Relaxed structures from a DFT study of MoOI2 adsorbed on Si-terminated Mo3Si(110)

They can include metastable forms and reference structures, such as a clean host or a free molecule. Learned potentials proposed many of the starting structures, and made any amorphous part.

A slab (I2Mo49OSi24), relaxed in rev-vdW-DF2 with the first 32 atoms held:
76
Lattice="11.9807 0 0 -3.9936 11.2955 0 0 0 22.5" pbc="T T F"
Si 5.99 0 6
Si 9.984 1.412 6
Si 1.997 2.824 6
Si 5.99 4.236 6
Si -1.997 5.648 6
Si 1.997 7.06 6
Si 5.99 8.472 6
Si -1.997 9.884 6
Mo 0.499 0.706 6.865
Mo 3.494 0.706 6.865
Mo -0.499 3.53 6.865
Mo 8.486 3.53 6.865
Mo 4.493 6.354 6.865
Mo 7.488 6.354 6.865
Mo 0.499 9.178 6.865
Mo 3.494 9.178 6.865
Mo 7.987 0.706 7.729
Mo 5.99 2.118 7.729
Mo 3.994 3.53 7.729
Mo 1.997 4.942 7.729
Mo 0 6.354 7.729
Mo -1.997 7.766 7.729
Mo 7.987 9.178 7.729
Mo 5.99 10.589 7.729
Mo 1.498 2.118 8.594
Mo 10.483 2.118 8.594
Mo 6.489 4.942 8.594
Mo 9.485 4.942 8.594
Mo 2.496 7.766 8.594
Mo 5.491 7.766 8.594
Mo -1.498 10.589 8.594
Mo 1.498 10.589 8.594
Si 3.986 1.4 9.434
Si 7.98 2.824 9.448
Si -0.003 4.223 9.446
Si 4.004 5.644 9.445
Si 7.977 7.041 9.449
Si -0.009 8.481 9.434
Si 3.985 9.868 9.435
Si -3.99 11.284 9.426
Mo 9.435 0.611 10.308
Mo 6.534 0.796 10.325
Mo 5.435 3.439 10.322
Mo 1.464 6.299 10.284
Mo -2.581 9.096 10.316
Mo 6.559 9.257 10.328
Mo 2.512 3.6 10.365
Mo -1.43 6.398 10.364
Mo 1.994 0.679 11.127
Mo 0.002 2.079 11.086
Mo 9.954 3.496 11.119
Mo 7.978 4.926 11.175
Mo 5.989 6.36 11.169
Mo 3.994 7.761 11.161
Mo 2.001 9.187 11.155
Mo 0.008 10.589 11.155
Mo -0.419 7.872 12.043
Mo 4.409 10.479 12.048
Mo 4.387 2.06 12.103
Mo 0.414 4.841 12.092
Mo 3.505 5.023 12.085
Mo 8.459 7.695 12.125
Mo 7.51 2.252 12.176
Mo 7.589 10.701 12.211
Si 6.031 0.096 12.695
Si 9.847 1.294 12.66
Si 5.887 4.189 12.697
Si 1.93 6.99 12.7
Si 6.052 8.56 12.698
Si -2.02 9.809 12.684
Si 1.922 2.824 12.794
Si 9.962 5.698 12.772
Mo -0.596 2.88 13.647
O -0.898 4.89 13.825
I 8.688 2.793 14.944
I 0.043 0.43 14.963

A slab (I2Mo49OSi24), relaxed in rev-vdW-DF2 with the first 32 atoms held:
76
Lattice="11.9807 0 0 -3.9936 11.2955 0 0 0 22.5" pbc="T T F"
Si 5.99 0 6
Si 9.984 1.412 6
Si 1.997 2.824 6
Si 5.99 4.236 6
Si -1.997 5.648 6
Si 1.997 7.06 6
Si 5.99 8.472 6
Si -1.997 9.884 6
Mo 0.499 0.706 6.865
Mo 3.494 0.706 6.865
Mo -0.499 3.53 6.865
Mo 8.486 3.53 6.865
Mo 4.493 6.354 6.865
Mo 7.488 6.354 6.865
Mo 0.499 9.178 6.865
Mo 3.494 9.178 6.865
Mo 7.987 0.706 7.729
Mo 5.99 2.118 7.729
Mo 3.994 3.53 7.729
Mo 1.997 4.942 7.729
Mo 0 6.354 7.729
Mo -1.997 7.766 7.729
Mo 7.987 9.178 7.729
Mo 5.99 10.589 7.729
Mo 1.498 2.118 8.594
Mo 10.483 2.118 8.594
Mo 6.489 4.942 8.594
Mo 9.485 4.942 8.594
Mo 2.496 7.766 8.594
Mo 5.491 7.766 8.594
Mo -1.498 10.589 8.594
Mo 1.498 10.589 8.594
Si 3.998 1.406 9.436
Si 7.989 2.829 9.441
Si -0.006 4.231 9.433
Si 0.012 8.475 9.426
Si 3.995 9.887 9.429
Si 7.977 11.294 9.438
Si 4.006 5.657 9.451
Si 7.952 7.053 9.452
Mo 9.418 0.609 10.334
Mo 6.572 0.777 10.316
Mo 2.548 3.612 10.301
Mo -1.427 6.435 10.308
Mo -2.547 9.088 10.304
Mo 5.4 3.487 10.362
Mo 1.488 6.265 10.355
Mo 6.512 9.248 10.352
Mo 1.998 0.702 11.141
Mo 8.015 4.956 11.127
Mo 3.976 7.785 11.095
Mo 1.986 9.216 11.103
Mo -0.003 2.115 11.154
Mo 9.988 3.517 11.152
Mo 5.982 6.335 11.212
Mo -0.01 10.589 11.15
Mo 4.432 2.061 12.115
Mo 7.578 2.179 12.098
Mo 0.449 4.851 12.069
Mo 8.492 7.701 12.1
Mo -0.435 7.816 12.097
Mo 7.58 10.706 12.076
Mo 4.374 10.412 12.233
Mo 3.508 5.037 12.311
Si 6.01 0.078 12.671
Si 9.928 1.302 12.709
Si 2.024 2.868 12.677
Si -1.946 5.698 12.69
Si -2.024 9.812 12.679
Si 6.032 4.023 12.781
Si 1.943 7.089 12.76
Si 6.199 8.591 12.771
O 5.422 5.598 13.216
Mo 4.26 7.33 13.668
I 3.782 9.662 15.021
I 3.194 5.283 15.274
